Relaxed structures: Fm-3m ThO2(110) on I4/mmm Ba2ZnN2(001)

3 cells of ThO2(110) on 4 of Ba2ZnN2(001), with [001] along [1-10]; the film is strained by +4.9% and −1.1% in the plane and −1.2% along its normal. The learned potential PET-MAD placed the film on the substrate, for up to three pairs of terminations. DFT then relaxed up to 6 Å on each side of the interface, with the rest of the substrate held and the rest of the film rigid, and the same atoms of each slab alone.

The interface (32 Ba, 32 N, 60 O, 30 Th and 16 Zn atoms), relaxed in r2SCAN+rVV10:
170
Lattice="4.1458 4.1458 0 -8.2916 8.2916 0 0 0 57.6" pbc="T T F"
Ba -4.135 4.144 7.02
Ba 0.011 4.144 7.02
Ba -8.281 8.29 7.02
Ba -4.135 8.29 7.02
N -2.063 2.071 7.407
N -6.208 6.216 7.407
N -2.063 6.216 7.407
N -6.208 10.362 7.407
Zn -2.07 2.073 9.212
Zn -6.216 6.219 9.212
Zn -2.07 6.219 9.212
Zn -6.216 10.364 9.212
N -2.077 2.079 11.029
N 2.069 2.079 11.029
N -6.223 6.224 11.029
N -2.077 6.224 11.029
Ba -0.003 4.145 11.17
Ba 4.143 4.145 11.17
Ba -4.149 8.291 11.17
Ba -0.003 8.291 11.17
Ba -2.073 2.073 13.604
Ba 2.073 2.073 13.604
Ba -6.219 6.219 13.604
Ba -2.073 6.219 13.604
N 0 0 13.786
N -4.146 4.146 13.786
N 0 4.146 13.786
N -4.146 8.291 13.786
Zn 0 0 15.61
Zn -4.146 4.146 15.61
Zn 0 4.146 15.61
Zn -4.146 8.291 15.61
N 0 0 17.434
N -4.146 4.146 17.434
N 0 4.146 17.434
N -4.146 8.291 17.434
Ba -2.073 2.073 17.616
Ba 2.073 2.073 17.616
Ba -6.219 6.219 17.616
Ba -2.073 6.219 17.616
Ba 0 0 20.061
Ba -4.146 4.146 20.061
Ba 0 4.146 20.061
Ba -4.146 8.292 20.061
N -2.073 2.073 20.243
N 2.073 2.073 20.243
N -6.219 6.219 20.243
N -2.073 6.219 20.243
Zn -2.073 2.073 22.067
Zn 2.073 2.073 22.067
Zn -6.219 6.219 22.067
Zn -2.073 6.219 22.067
N -2.073 2.073 23.891
N 2.073 2.073 23.891
N -6.219 6.219 23.891
N -2.073 6.219 23.891
Ba 0 0 24.073
Ba -4.146 4.146 24.073
Ba 0 4.146 24.073
Ba -4.146 8.291 24.073
Ba -2.119 6.396 26.505
N -0.386 8.44 26.455
Ba -6.147 10.313 26.508
Ba -6.246 6.274 26.631
N -4.212 12.367 26.62
Ba 2.093 5.999 26.766
N -4.122 8.233 27.08
N 0.35 3.852 27.444
Zn -3.734 4.167 28.027
Zn -8.107 8.447 28.398
Zn -0.893 4.104 28.901
Zn -3.93 8.133 28.911
N -2.692 3.486 29.299
Ba 1.639 2.95 29.849
N 0.359 0.511 30.146
Ba -0.999 6.925 30.369
N -3.57 7.918 30.717
N -0.173 4.46 30.852
Ba -6.546 6.729 31.017
Ba -1.661 1.883 31.177
O -0.904 7.099 32.943
O 1.934 4.246 33.143
O -2.889 5.143 33.125
Th -3.348 7.483 33.09
O -3.738 9.945 33.135
O -0.103 2.291 33.22
Th -0.531 4.679 33.162
O -5.732 7.879 33.15
Th -6.077 10.218 33.378
Th -3.992 4.03 34.905
O 0.5 5.752 35.026
O -4.387 6.421 35.039
O -2.276 8.487 34.992
Th -2.614 10.887 35.047
O -1.612 3.624 35.068
Th 2.895 5.387 35.062
O -7.101 9.17 35.132
O -5.064 11.226 35.148
O -0.208 2.274 37.028
O 1.852 4.355 37.025
Th -0.572 4.709 37.019
O -2.968 5.05 36.992
O -0.908 7.107 36.997
Th -3.304 7.438 37.007
O -5.73 7.794 37.034
O -3.647 9.857 37.019
Th -6.084 10.209 37.088
O -1.593 3.652 38.969
Th 2.898 5.38 38.969
O 0.479 5.725 38.969
O -4.357 6.416 38.969
Th 0.134 8.143 38.969
O -2.284 8.489 38.969
O -7.121 9.18 38.969
Th -2.63 10.907 38.969
O -5.048 11.253 38.969
O -0.211 2.27 40.92
O 1.862 4.343 40.92
Th -0.557 4.689 40.92
O -2.975 5.034 40.92
O -0.902 7.107 40.92
Th -3.321 7.452 40.92
O -5.739 7.798 40.92
O -3.666 9.871 40.92
Th -6.085 10.216 40.92
O -1.593 3.652 42.872
Th 2.898 5.38 42.872
O 0.479 5.725 42.872
O -4.357 6.416 42.872
Th 0.134 8.143 42.872
O -2.284 8.489 42.872
O -7.121 9.18 42.872
Th -2.63 10.907 42.872
O -5.048 11.253 42.872
O -0.211 2.27 44.824
O 1.862 4.343 44.824
Th -0.557 4.689 44.824
O -2.975 5.034 44.824
O -0.902 7.107 44.824
Th -3.321 7.452 44.824
O -5.739 7.798 44.824
O -3.666 9.871 44.824
Th -6.085 10.216 44.824
Th 2.899 5.38 46.734
Th 0.135 8.143 46.734
Th -2.629 10.907 46.734
O -1.594 3.653 46.769
O 0.482 5.729 46.767
O -4.357 6.416 46.769
O -2.282 8.493 46.767
O -7.121 9.18 46.769
O -5.046 11.257 46.767
O -0.228 2.252 48.708
O 1.869 4.352 48.709
O -2.992 5.016 48.708
O -0.895 7.116 48.709
O -5.756 7.78 48.708
O -3.659 9.879 48.709
Th -0.557 4.688 48.871
Th -3.321 7.451 48.871
Th -6.085 10.215 48.871
Th 2.9 5.374 50.468
Th 0.136 8.138 50.468
Th -2.628 10.902 50.468
O -1.672 3.578 50.601
O 0.551 5.803 50.604
O -4.436 6.342 50.601
O -2.213 8.567 50.604
O -7.2 9.106 50.601
O -4.976 11.331 50.604

The strained slab of Fm-3m ThO2(110) alone (60 O and 30 Th atoms), relaxed in r2SCAN+rVV10:
90
Lattice="4.1458 4.1458 0 -8.2916 8.2916 0 0 0 30.72" pbc="T T F"
O -0.144 2.363 6.638
O 1.769 4.276 6.638
O -2.908 5.127 6.638
O -0.995 7.04 6.638
O -5.672 7.891 6.638
O -3.759 9.804 6.638
Th -0.569 4.701 6.762
Th -3.333 7.465 6.762
Th -6.097 10.229 6.762
Th 2.885 5.393 8.418
Th 0.121 8.156 8.418
Th -2.642 10.92 8.418
O -1.6 3.671 8.532
O 0.461 5.732 8.532
O -4.364 6.435 8.532
O -2.303 8.496 8.532
O -7.128 9.199 8.532
O -5.067 11.26 8.532
O -0.222 2.285 10.479
O 1.846 4.354 10.479
Th -0.569 4.702 10.523
O -2.985 5.049 10.479
O -0.917 7.117 10.479
Th -3.333 7.465 10.523
O -5.749 7.813 10.479
O -3.681 9.881 10.479
Th -6.097 10.229 10.523
O -1.606 3.665 12.432
Th 2.885 5.393 12.432
O 0.467 5.738 12.432
O -4.37 6.429 12.432
Th 0.122 8.156 12.432
O -2.297 8.502 12.432
O -7.134 9.193 12.432
Th -2.642 10.92 12.432
O -5.061 11.266 12.432
O -0.224 2.283 14.383
O 1.849 4.356 14.383
Th -0.569 4.702 14.383
O -2.988 5.047 14.383
O -0.915 7.12 14.383
Th -3.333 7.465 14.383
O -5.752 7.811 14.383
O -3.679 9.884 14.383
Th -6.097 10.229 14.383
O -1.606 3.665 16.335
Th 2.885 5.393 16.335
O 0.467 5.738 16.335
O -4.37 6.429 16.335
Th 0.122 8.156 16.335
O -2.297 8.502 16.335
O -7.134 9.193 16.335
Th -2.642 10.92 16.335
O -5.061 11.266 16.335
O -0.224 2.283 18.287
O 1.849 4.356 18.287
Th -0.569 4.702 18.287
O -2.988 5.047 18.287
O -0.915 7.12 18.287
Th -3.333 7.465 18.287
O -5.752 7.811 18.287
O -3.679 9.884 18.287
Th -6.097 10.229 18.287
O -1.606 3.666 20.232
Th 2.886 5.393 20.197
O 0.469 5.742 20.23
O -4.37 6.429 20.232
Th 0.123 8.156 20.197
O -2.295 8.506 20.23
O -7.134 9.193 20.232
Th -2.641 10.92 20.197
O -5.059 11.27 20.23
O -0.241 2.265 22.171
O 1.857 4.365 22.172
O -3.005 5.029 22.171
O -0.907 7.129 22.172
O -5.769 7.793 22.171
O -3.671 9.892 22.172
Th -0.57 4.7 22.334
Th -3.334 7.464 22.334
Th -6.098 10.228 22.334
Th 2.888 5.387 23.931
Th 0.124 8.151 23.931
Th -2.64 10.915 23.931
O -1.685 3.591 24.064
O 0.539 5.816 24.067
O -4.448 6.355 24.064
O -2.225 8.58 24.067
O -7.212 9.119 24.064
O -4.989 11.344 24.067
